Relaxed structures from a DFT study of an O vacancy near the interface of amorphous Al2O3 on amorphous InGaZnO4

They can include metastable forms and reference structures, such as a clean host or a free molecule. Learned potentials proposed many of the starting structures, and made any amorphous part.

A reaction's end (Al52Ga20HIn20O157Zn20, charge +1), relaxed in r2SCAN:
270
Lattice="11 0 0 0 11 0 0 0 25.6374" pbc="T T T"
Ga 8.307 3.731 0.296
O 7.556 9.46 0.304
O 0.317 9.929 0.263
In 2.542 3.9 0.461
Zn 6.822 0.218 0.578
O 5.693 7.119 0.644
Zn 3.615 0.602 0.694
In 3.549 7.309 1.031
Ga 5.716 5.231 1.091
O 8.951 5.324 1.069
O 1.433 7.739 1.139
In 9.429 9.1 1.1
O 5.874 3.195 1.179
In 10.941 6.145 1.156
O 3.852 5.278 1.357
O 3.08 2.224 1.644
O 9.079 2.645 1.582
H 3.129 10.047 1.567
O 0.436 0.984 1.74
Zn 10.966 2.893 1.659
Zn 1.568 9.672 1.812
O 5.371 0.264 2.066
O 0.906 4.473 2.179
Ga 5.734 2.019 2.536
O 9.707 7.494 2.531
O 8.893 10.49 2.62
O 6.379 5.579 2.889
Zn 8.468 5.768 2.94
O 4.278 7.885 2.959
Ga 10.465 0.295 3.127
Ga 2.853 2.005 3.431
Zn 8.787 2.784 3.489
O 0.505 9.694 3.472
In 4.383 9.941 3.555
O 7.136 1.833 3.701
O 1.165 6.713 3.688
O 4.612 2.627 3.899
Ga 10.823 7.942 3.947
Zn 5.024 4.651 4.026
Ga 1.358 4.857 3.957
O 2.91 0.309 4.089
O 9.265 4.475 4.223
In 6.11 7.358 4.234
Zn 2.981 7.121 4.276
O 6.221 9.429 4.329
O 1.653 2.973 4.363
In 7.689 10.907 4.416
O 10.053 1.464 4.46
O 3.228 5.174 4.544
O 7.978 6.915 5.023
Zn 1.665 10.097 5.032
O 3.115 8.828 5.156
Ga 5.688 2.33 5.532
O 6.212 4.115 5.517
Zn 0.053 2.8 5.615
O 10.742 8.073 5.743
O 0.795 4.828 5.835
In 8.273 4.983 5.95
O 8.948 10.13 5.856
O 6.655 0.886 6.046
O 5.116 6.782 6.038
In 2.736 3.96 6.319
O 4.09 2.239 6.552
Zn 0.333 6.465 6.699
In 8.762 8.198 6.69
O 1.005 10.658 6.763
In 4.007 8.241 6.978
In 9.961 0.415 7.124
Zn 2.732 0.841 7.111
O 9.695 2.535 7.11
O 1.442 2.464 7.151
Zn 5.637 5.344 7.357
O 9.454 6.23 7.37
O 4.224 10.339 7.372
O 1.863 7.546 7.574
O 7.427 4.447 7.791
O 7.005 8.756 7.794
Ga 0.919 9.134 7.844
In 6.392 10.803 7.794
O 3.961 4.464 7.94
O 10.187 8.901 8.446
O 8.363 0.366 8.518
In 8.023 2.568 8.545
Ga 4.339 2.691 8.51
O 6.012 1.892 8.631
In 0.224 3.065 8.765
Zn 8.544 5.535 9.013
O 3.285 1.14 9.091
O 4.224 8.268 9.096
O 10.872 0.991 9.267
O 5.903 6.064 9.257
O 1.963 9.685 9.34
Ga 3.87 10.161 9.275
O 9.448 3.848 9.643
Zn 2.263 7.517 9.572
In 6.328 8.105 9.669
O 5.648 10.409 9.929
Zn 1.578 0.486 9.979
O 1.648 3.901 9.998
Ga 9.995 7.952 10.065
O 8.321 7.092 10.201
O 4.488 3.392 10.352
Ga 4.696 5.256 10.36
O 0.47 6.929 10.366
In 9.317 0.234 10.493
Zn 5.965 1.407 10.563
O 7.893 1.789 10.685
O 3.184 6.353 10.785
Ga 2.83 2.991 11.168
O 9.753 9.369 11.272
O 2.076 1.379 11.577
In 1.196 5.337 11.609
In 9.142 3.082 11.708
O 3.417 9.342 11.782
O 5.416 5.9 12.022
Zn 7.5 6.387 11.981
Ga 4.225 7.49 11.968
O 5.928 8.432 11.973
O 5.152 1.234 12.27
O 10.972 3.664 12.29
Zn 5.068 10.315 12.279
O 10.07 1.02 12.43
O 8.113 4.679 12.467
O 2.805 4.176 12.552
Ga 0.868 1.245 12.93
Ga 9.813 8.94 13.081
O 8.311 7.793 13.24
Ga 2.302 9.13 13.272
Zn 4.332 4.856 13.433
O 0.553 8.287 13.39
O 3.246 7.368 13.492
O 0.564 5.625 13.632
Ga 5.945 2.023 13.685
O 7.813 2.208 13.744
Ga 6.693 8.465 13.8
O 1.503 10.76 13.829
O 5.874 3.828 14.013
Al 0.048 4.005 14.094
Al 7.723 4.103 14.086
O 6.27 10.224 14.051
O 0.77 2.374 14.34
O 9.522 10.015 14.543
Al 0.643 7.004 14.631
In 9.312 1.127 14.791
O 9.405 3.825 14.86
O 7.443 5.619 15.056
O 3.09 9.261 15.075
O 5.72 7.637 15.229
O 4.116 5.712 15.322
Al 3.628 7.535 15.31
O 5.336 1.471 15.382
O 10.197 7.285 15.586
Al 1.911 10.468 15.579
O 1.966 6.791 15.73
Al 6.192 10.948 15.667
O 3.051 3.398 15.771
Al 5.807 5.739 15.841
O 0.67 4.263 15.991
Al 8.64 6.53 16.043
Al 9.819 9.03 16.024
Al 1.377 2.514 16.062
Al 2.447 5.058 16.052
O 7.839 0.333 16.219
O 2.227 1.002 16.286
O 8.175 8.296 16.326
Al 4.588 2.787 16.391
O 0.456 9.707 16.353
O 10.498 1.893 16.516
Al 9.78 3.594 16.682
O 5.723 4.141 16.777
O 5.525 9.776 16.791
Al 6.512 8.254 16.939
O 8.052 2.844 17.244
O 8.925 5.183 17.192
O 3.948 7.687 17.276
O 6.647 6.428 17.376
Al 7.262 4.366 17.625
O 2.728 10.194 17.716
Al 7.893 1.18 17.776
O 2.505 5.222 17.827
Al 4.181 9.333 17.842
O 4.28 1.966 17.909
O 1.529 2.606 18.037
Al 2.627 1.073 18.129
Al 0.983 9.616 18.067
Al 2.72 6.891 18.313
O 10.317 3.549 18.497
O 1.369 7.974 18.541
O 6.474 0.561 18.636
Al 10.873 1.815 18.635
O 10.19 9.129 18.563
Al 1.159 4.323 18.654
O 6.749 8.536 18.715
O 0.857 0.235 18.829
O 9.305 0.85 18.776
O 0.128 5.774 18.902
Al 9.46 5.083 19.217
Al 7.21 6.824 19.154
O 7.471 4.781 19.334
O 8.948 6.869 19.331
Al 10.701 7.473 19.273
Al 5.11 1.551 19.454
O 4.553 9.37 19.631
Al 9.481 10.331 19.66
Al 6.38 10.006 19.786
O 3.333 0.927 19.878
O 3.454 6.764 19.927
O 1.894 4.257 20.341
O 0.448 1.945 20.447
O 5.995 2.837 20.43
O 5.952 6.425 20.353
O 7.992 10.185 20.507
Al 0.969 0.227 20.719
Al 4.839 7.793 20.736
Al 6.159 4.657 20.782
O 2.064 9.781 20.845
O 5.569 0.39 20.872
O 9.773 4.74 20.948
Al 3.748 10.508 20.92
Al 2.954 5.503 21.049
O 0.109 7.508 21.007
O 10.439 10.402 21.099
Al 1.311 3.017 21.478
O 6.187 8.81 21.481
O 4.384 4.607 21.627
Al 6.607 1.694 21.792
Al 0.059 5.809 21.815
Al 1.67 8.193 21.768
O 3.61 8.24 22.014
Al 7.606 9.623 22.132
O 8.279 2.352 22.237
O 1.828 6.298 22.154
O 7.2 4.878 22.298
Al 8.876 4.196 22.384
O 1.012 0.489 22.546
O 2.708 2.469 22.498
O 0.449 3.994 22.637
O 3.864 10.926 22.733
Al 4.151 3.399 22.901
Al 10.621 10.258 22.88
O 7.008 0.118 22.996
O 9.067 9.085 23.007
O 5.633 2.453 23.094
O 9.811 5.953 23.118
Al 2.49 0.869 23.311
O 0.787 8.876 23.288
O 5.033 6.447 23.625
Al 4.167 7.924 23.633
Al 6.587 5.761 23.715
Al 5.359 10.816 23.677
Al 9.289 7.473 23.785
Al 8.707 1.711 23.857
O 10.017 0.538 24.203
O 9.321 3.537 24.201
O 7.594 7.159 24.224
Al 0.099 3.965 24.326
O 5.383 9.132 24.271
O 4.067 3.497 24.673
O 2.868 8.085 24.799
O 2.192 0.553 24.986
Al 5.736 2.676 24.979
Al 1.059 8.421 25.019
O 5.179 0.84 25.124
O 6.689 4.572 25.08
O 7.499 1.935 25.161
O 1.006 5.181 25.212
Al 6.561 8.2 25.233
O 0.619 2.608 25.345
O 10.282 7.692 25.254
Al 0.472 0.764 25.51

A reaction's end (Al52Ga20HIn20O157Zn20, charge +1), relaxed in r2SCAN:
270
Lattice="11 0 0 0 11 0 0 0 25.6374" pbc="T T T"
Ga 8.264 3.739 0.329
O 7.551 9.435 0.305
O 0.329 9.945 0.297
In 2.5 3.762 0.495
Zn 6.906 0.229 0.625
O 5.639 7.148 0.721
Zn 3.497 0.419 0.774
In 3.345 7.094 0.79
Ga 5.715 5.215 1.118
O 8.933 5.32 1.109
O 1.385 7.751 1.096
In 9.434 9.105 1.106
O 5.9 3.216 1.203
In 10.914 6.14 1.152
O 3.839 5.192 1.316
O 9.018 2.645 1.625
O 3.123 2.122 1.697
Zn 10.903 2.908 1.685
O 0.374 1.019 1.753
Zn 1.77 9.718 1.788
O 0.91 4.458 2.155
H 5.075 7.541 2.173
O 5.791 0.276 2.27
O 9.705 7.5 2.535
Ga 5.835 2.079 2.59
O 8.873 10.533 2.573
O 4.27 7.733 2.748
O 6.378 5.636 2.921
Zn 8.484 5.779 3.001
Ga 10.465 0.253 3.145
In 4.2 9.952 3.24
O 0.543 9.694 3.426
Ga 2.903 1.995 3.504
Zn 8.875 2.779 3.562
O 1.182 6.697 3.614
O 7.187 1.975 3.844
O 4.656 2.671 3.906
Ga 1.373 4.853 3.938
Ga 10.864 7.954 3.916
Zn 5.091 4.658 4.073
O 9.374 4.485 4.246
Zn 3.001 7.05 4.236
O 6.003 9.329 4.165
In 7.438 10.834 4.202
O 1.655 3.001 4.333
O 3.007 0.391 4.356
O 10.148 1.406 4.545
O 3.271 5.158 4.518
In 6.181 7.336 4.463
O 3.124 8.763 4.995
Zn 1.693 10.076 5.021
O 8.054 6.847 5.077
Ga 5.758 2.347 5.528
Zn 0.151 2.89 5.638
O 6.28 4.146 5.569
O 8.793 10.049 5.622
O 10.759 8.089 5.708
O 0.887 4.899 5.844
O 6.572 0.783 5.958
In 8.403 4.91 6.021
O 5.067 6.758 6.115
In 2.806 4.037 6.362
O 4.157 2.326 6.56
In 9.833 0.51 6.661
Zn 0.382 6.523 6.72
In 8.82 8.207 6.695
O 0.908 10.702 6.691
In 3.916 8.277 6.92
Zn 2.795 0.885 6.976
O 9.704 2.648 7.016
O 1.508 2.51 7.141
O 4.177 10.353 7.288
Zn 5.698 5.338 7.407
O 9.528 6.225 7.401
O 1.841 7.662 7.563
In 6.444 10.79 7.742
O 7.474 4.455 7.843
O 7.047 8.745 7.767
Ga 0.875 9.262 7.872
O 4.004 4.498 8.008
O 8.477 0.407 8.322
In 8.084 2.559 8.544
Ga 4.389 2.696 8.524
O 10.168 8.891 8.458
O 6.066 1.884 8.606
In 0.274 3.055 8.765
Zn 8.611 5.524 9.049
O 4.219 8.301 9.043
O 3.334 1.146 9.055
Ga 3.888 10.199 9.189
O 10.962 1.058 9.339
O 5.924 6.089 9.28
O 1.969 9.733 9.339
Zn 2.273 7.58 9.57
In 6.32 8.126 9.644
O 9.495 3.821 9.651
O 5.694 10.395 9.824
Zn 1.658 0.538 10.009
O 1.689 3.906 10.006
Ga 10.003 7.925 10.064
O 8.331 7.08 10.207
Ga 4.692 5.268 10.343
In 9.404 0.19 10.368
O 4.527 3.396 10.369
O 0.494 6.927 10.358
Zn 6.024 1.336 10.534
O 7.955 1.701 10.624
O 3.195 6.381 10.765
Ga 2.869 3.01 11.188
O 9.756 9.358 11.25
O 2.162 1.389 11.632
In 1.197 5.331 11.601
In 9.164 3.007 11.709
O 3.397 9.347 11.797
O 5.422 5.911 12.022
Zn 7.501 6.351 11.961
Ga 4.221 7.497 11.966
O 5.907 8.459 11.959
O 5.197 1.214 12.24
O 10.989 3.636 12.287
Zn 5.017 10.315 12.341
O 10.086 0.994 12.415
O 8.127 4.636 12.435
O 2.812 4.204 12.562
Ga 0.876 1.249 12.918
Ga 9.796 8.943 13.057
O 8.298 7.783 13.221
Ga 2.278 9.122 13.277
Zn 4.35 4.872 13.426
O 0.532 8.281 13.388
O 3.238 7.363 13.49
O 0.533 5.617 13.617
Ga 5.952 2.013 13.672
O 7.821 2.191 13.723
Ga 6.679 8.453 13.779
O 1.485 10.754 13.834
O 5.88 3.817 13.997
Al 0.039 3.993 14.087
Al 7.726 4.093 14.065
O 6.246 10.208 14.059
O 0.74 2.352 14.352
O 9.498 10.004 14.528
Al 0.623 6.992 14.62
In 9.324 1.117 14.776
O 9.395 3.815 14.857
O 7.434 5.609 15.043
O 3.065 9.25 15.084
O 5.71 7.628 15.224
O 4.104 5.703 15.323
Al 3.611 7.524 15.306
O 5.327 1.466 15.369
O 10.18 7.274 15.58
Al 1.885 10.46 15.583
O 1.947 6.777 15.719
Al 6.181 10.942 15.667
O 3.036 3.386 15.773
Al 5.797 5.728 15.832
O 0.656 4.255 15.984
Al 2.432 5.046 16.048
Al 8.626 6.519 16.038
Al 9.797 9.02 16
Al 1.361 2.506 16.067
O 7.829 0.328 16.213
O 2.208 0.993 16.292
O 8.161 8.286 16.329
Al 4.573 2.774 16.388
O 0.423 9.705 16.359
O 10.483 1.887 16.53
Al 9.764 3.588 16.68
O 5.71 4.129 16.769
O 5.509 9.771 16.792
Al 6.494 8.245 16.932
O 8.037 2.837 17.243
O 8.908 5.176 17.192
O 3.926 7.679 17.274
O 6.63 6.416 17.371
Al 7.245 4.357 17.622
O 2.699 10.185 17.722
Al 7.877 1.174 17.77
O 2.478 5.215 17.823
Al 4.155 9.327 17.83
O 4.264 1.955 17.911
O 1.513 2.602 18.041
Al 2.604 1.065 18.135
Al 0.952 9.612 18.075
Al 2.694 6.883 18.308
O 10.299 3.548 18.499
O 1.342 7.967 18.545
O 6.457 0.561 18.639
Al 10.85 1.81 18.628
O 10.17 9.127 18.591
Al 1.144 4.316 18.665
O 6.725 8.524 18.714
O 0.835 0.234 18.834
O 9.281 0.846 18.782
O 0.113 5.765 18.936
Al 7.186 6.811 19.149
Al 9.439 5.071 19.224
O 7.444 4.763 19.336
O 8.924 6.855 19.328
Al 10.673 7.469 19.28
Al 5.086 1.544 19.461
O 4.529 9.367 19.622
Al 9.447 10.33 19.671
Al 6.354 10.002 19.775
O 3.31 0.922 19.886
O 3.435 6.745 19.919
O 5.927 6.411 20.349
O 0.423 1.953 20.448
O 1.887 4.248 20.351
O 5.954 2.827 20.465
O 7.955 10.184 20.519
Al 0.94 0.236 20.723
Al 4.814 7.788 20.702
Al 6.133 4.648 20.789
O 5.538 0.374 20.874
O 2.035 9.79 20.86
Al 3.729 10.502 20.933
O 9.732 4.738 20.963
O 0.063 7.518 21.017
Al 2.931 5.503 21.062
O 10.403 10.422 21.106
Al 1.284 3.019 21.487
O 6.155 8.784 21.483
O 4.363 4.619 21.675
Al 6.57 1.67 21.82
Al 0.02 5.817 21.818
Al 1.625 8.203 21.768
O 3.589 8.241 21.982
O 1.792 6.311 22.147
Al 7.551 9.622 22.141
O 8.238 2.359 22.267
O 7.154 4.879 22.32
Al 8.839 4.209 22.405
O 2.679 2.471 22.509
O 0.975 0.508 22.552
O 0.424 4.005 22.645
O 3.837 10.923 22.763
Al 4.126 3.383 22.926
Al 10.574 10.281 22.881
O 6.951 0.108 23.013
O 9.019 9.097 23.01
O 5.582 2.393 23.138
O 9.769 5.96 23.126
Al 2.456 0.871 23.317
O 0.73 8.903 23.276
Al 4.148 7.964 23.597
Al 6.538 5.766 23.732
O 4.979 6.467 23.73
Al 5.318 10.842 23.746
Al 9.236 7.485 23.785
Al 8.693 1.739 23.883
O 9.988 0.55 24.228
O 9.302 3.549 24.229
O 7.543 7.163 24.235
Al 0.087 3.99 24.337
O 5.346 9.138 24.291
O 4.039 3.459 24.701
O 2.788 8.103 24.702
O 2.156 0.582 24.996
Al 5.679 2.619 25.031
Al 0.987 8.463 25.004
O 6.67 4.603 25.107
O 5.129 0.795 25.247
O 7.467 1.934 25.173
O 1.022 5.19 25.221
O 10.24 7.708 25.244
Al 6.517 8.202 25.254
O 0.601 2.626 25.362
Al 0.438 0.77 25.54

A reaction's end (Al52Ga20HIn20O157Zn20, charge +1), relaxed in HSE06:
270
Lattice="11 0 0 0 11 0 0 0 25.6374" pbc="T T T"
O 0.295 9.917 0.244
Ga 8.311 3.734 0.277
O 7.556 9.446 0.295
In 2.549 3.905 0.448
Zn 6.797 0.196 0.553
O 5.686 7.125 0.62
Zn 3.607 0.629 0.676
O 8.96 5.327 1.04
In 3.551 7.321 1.009
Ga 5.707 5.24 1.078
In 10.943 6.136 1.135
O 1.432 7.729 1.115
In 9.42 9.085 1.091
O 5.866 3.195 1.174
O 3.845 5.295 1.317
O 3.051 2.238 1.638
O 9.076 2.672 1.576
Zn 10.971 2.883 1.631
H 3.13 10.035 1.564
O 0.416 0.966 1.71
Zn 1.549 9.672 1.789
O 5.358 0.275 2.043
O 0.89 4.476 2.182
Ga 5.754 2.014 2.529
O 9.717 7.487 2.509
O 8.901 10.456 2.633
O 6.362 5.606 2.879
Zn 8.457 5.756 2.901
O 4.273 7.897 2.934
Ga 10.46 0.289 3.109
Ga 2.87 2.006 3.428
Zn 8.789 2.777 3.488
O 0.509 9.695 3.463
In 4.379 9.943 3.521
O 7.147 1.802 3.69
O 1.172 6.714 3.682
O 4.63 2.617 3.888
Ga 1.372 4.857 3.949
Ga 10.83 7.941 3.922
Zn 5.034 4.645 4.029
O 2.918 0.304 4.065
O 9.205 4.49 4.219
In 6.1 7.377 4.235
Zn 2.985 7.124 4.253
O 6.215 9.439 4.282
O 10.082 1.485 4.421
O 1.686 2.979 4.369
In 7.689 10.894 4.422
O 3.236 5.176 4.539
O 7.948 6.947 5.042
Zn 1.67 10.093 5.023
O 3.123 8.827 5.144
Ga 5.686 2.324 5.536
O 6.21 4.105 5.515
Zn 0.07 2.782 5.621
O 10.722 8.072 5.712
O 0.805 4.829 5.819
In 8.242 5.022 5.934
O 8.94 10.15 5.879
O 6.652 0.88 6.046
O 5.119 6.803 6.037
In 2.738 3.954 6.306
O 4.095 2.239 6.548
Zn 0.33 6.474 6.672
In 8.769 8.207 6.681
O 1.009 10.655 6.764
In 3.997 8.25 6.963
Zn 2.739 0.852 7.115
O 9.72 2.49 7.131
In 9.965 0.388 7.171
O 1.451 2.479 7.16
O 9.45 6.246 7.348
Zn 5.628 5.351 7.368
O 4.246 10.339 7.351
O 1.862 7.562 7.571
O 7.441 4.451 7.775
O 7.04 8.774 7.812
In 6.42 10.808 7.796
O 3.959 4.453 7.912
Ga 0.939 9.148 7.862
In 8.037 2.576 8.542
Ga 4.352 2.698 8.51
O 10.209 8.909 8.452
O 8.374 0.378 8.551
O 6.031 1.909 8.639
In 0.231 3.043 8.774
Zn 8.569 5.54 8.993
O 3.302 1.141 9.084
O 4.239 8.277 9.068
Ga 3.896 10.17 9.235
O 10.895 0.981 9.301
O 5.897 6.066 9.271
O 1.997 9.694 9.342
O 9.454 3.84 9.631
Zn 2.272 7.523 9.572
In 6.324 8.102 9.652
O 5.657 10.409 9.905
Zn 1.612 0.483 10.006
O 1.62 3.909 10.009
Ga 9.996 7.968 10.072
O 8.33 7.095 10.196
O 4.466 3.413 10.342
Ga 4.699 5.268 10.389
O 0.472 6.946 10.388
In 9.341 0.256 10.529
Zn 6 1.382 10.563
O 7.925 1.797 10.701
O 3.198 6.38 10.793
Ga 2.816 3.014 11.167
O 9.749 9.381 11.286
O 2.078 1.402 11.598
In 1.191 5.353 11.619
In 9.146 3.111 11.707
O 3.409 9.341 11.833
O 5.416 5.911 12.038
Zn 7.506 6.39 11.981
Ga 4.223 7.501 11.993
O 5.92 8.437 11.979
O 5.196 1.232 12.278
O 10.952 3.708 12.297
Zn 5.046 10.321 12.321
O 10.088 1.039 12.464
O 2.812 4.21 12.532
O 8.094 4.673 12.475
Ga 0.887 1.244 12.965
Ga 9.808 8.933 13.092
O 8.299 7.802 13.242
Ga 2.295 9.121 13.311
Zn 4.333 4.863 13.448
O 0.544 8.287 13.421
O 3.25 7.364 13.52
O 0.591 5.63 13.649
Ga 5.952 2.028 13.705
O 7.815 2.213 13.778
Ga 6.682 8.464 13.806
O 1.505 10.758 13.863
O 5.874 3.83 14.03
Al 0.053 4.018 14.098
Al 7.727 4.104 14.1
O 6.257 10.217 14.074
O 0.827 2.42 14.33
O 9.514 10.011 14.551
Al 0.642 7 14.656
In 9.289 1.113 14.802
O 9.414 3.85 14.862
O 7.441 5.613 15.074
O 3.078 9.248 15.102
O 5.724 7.631 15.241
O 4.115 5.709 15.344
Al 3.623 7.525 15.331
O 5.332 1.471 15.393
O 10.184 7.276 15.592
Al 1.907 10.458 15.616
Al 6.181 10.946 15.684
O 3.054 3.399 15.794
O 1.962 6.784 15.756
Al 5.807 5.73 15.853
O 0.669 4.264 16.016
Al 9.814 9.018 16.02
Al 1.377 2.518 16.064
Al 2.445 5.053 16.072
Al 8.629 6.525 16.067
O 7.826 0.332 16.228
O 2.217 1.004 16.298
O 8.176 8.293 16.345
Al 4.587 2.786 16.407
O 0.441 9.696 16.369
O 10.489 1.892 16.476
Al 9.787 3.592 16.677
O 5.725 4.136 16.792
O 5.52 9.77 16.803
Al 6.507 8.247 16.945
O 8.056 2.84 17.247
O 8.927 5.175 17.205
O 3.946 7.681 17.286
O 6.656 6.422 17.379
Al 7.269 4.36 17.628
O 2.714 10.186 17.708
Al 7.892 1.18 17.781
O 2.501 5.217 17.843
Al 4.17 9.328 17.843
O 4.274 1.958 17.918
O 1.519 2.598 18.043
Al 2.619 1.069 18.134
Al 0.971 9.606 18.082
Al 2.714 6.887 18.318
O 10.317 3.541 18.495
O 6.475 0.561 18.641
O 1.364 7.966 18.553
O 10.193 9.121 18.585
Al 10.877 1.814 18.651
Al 1.149 4.319 18.653
O 6.733 8.521 18.721
O 0.853 0.229 18.836
O 9.312 0.847 18.769
O 0.122 5.767 18.912
Al 9.456 5.078 19.215
Al 7.206 6.813 19.157
O 7.464 4.776 19.336
O 8.944 6.86 19.33
Al 10.695 7.465 19.283
Al 5.106 1.54 19.457
O 4.545 9.37 19.628
Al 9.483 10.332 19.66
Al 6.374 9.999 19.787
O 3.33 0.912 19.875
O 3.458 6.759 19.926
O 1.892 4.254 20.34
O 5.985 2.834 20.43
O 5.952 6.419 20.359
O 0.453 1.94 20.452
O 7.99 10.181 20.496
Al 0.965 0.221 20.724
Al 4.84 7.79 20.728
Al 6.153 4.652 20.784
O 2.054 9.774 20.844
O 5.567 0.388 20.873
O 9.768 4.731 20.946
Al 3.738 10.493 20.916
Al 2.952 5.5 21.044
O 0.101 7.499 21.012
O 10.43 10.408 21.102
Al 1.314 3.017 21.475
O 6.184 8.818 21.467
O 4.377 4.602 21.63
Al 6.605 1.697 21.784
Al 0.057 5.799 21.807
Al 1.662 8.185 21.763
O 3.608 8.245 22.003
O 1.825 6.298 22.142
Al 7.605 9.626 22.12
O 8.271 2.357 22.23
O 7.193 4.873 22.299
Al 8.87 4.2 22.381
O 1.008 0.48 22.544
O 2.702 2.462 22.497
O 0.453 3.997 22.628
O 3.857 10.924 22.722
Al 4.149 3.387 22.895
Al 10.614 10.251 22.877
O 7.014 0.121 22.984
O 9.06 9.079 22.995
O 5.628 2.444 23.088
O 9.806 5.946 23.106
Al 2.483 0.86 23.304
O 0.779 8.868 23.28
O 5.04 6.468 23.612
Al 4.169 7.939 23.621
Al 6.582 5.763 23.71
Al 5.359 10.828 23.65
Al 8.697 1.709 23.844
Al 9.29 7.468 23.771
O 10.005 0.536 24.185
O 9.319 3.534 24.187
O 7.595 7.157 24.209
Al 0.098 3.95 24.312
O 5.389 9.145 24.252
O 4.066 3.489 24.664
O 2.87 8.095 24.788
O 2.182 0.54 24.975
Al 5.737 2.676 24.973
Al 1.052 8.417 25.008
O 5.177 0.839 25.104
O 6.683 4.577 25.078
O 7.497 1.94 25.15
O 1.005 5.152 25.212
O 10.279 7.684 25.24
Al 6.558 8.197 25.207
O 0.61 2.592 25.323
Al 0.459 0.753 25.489
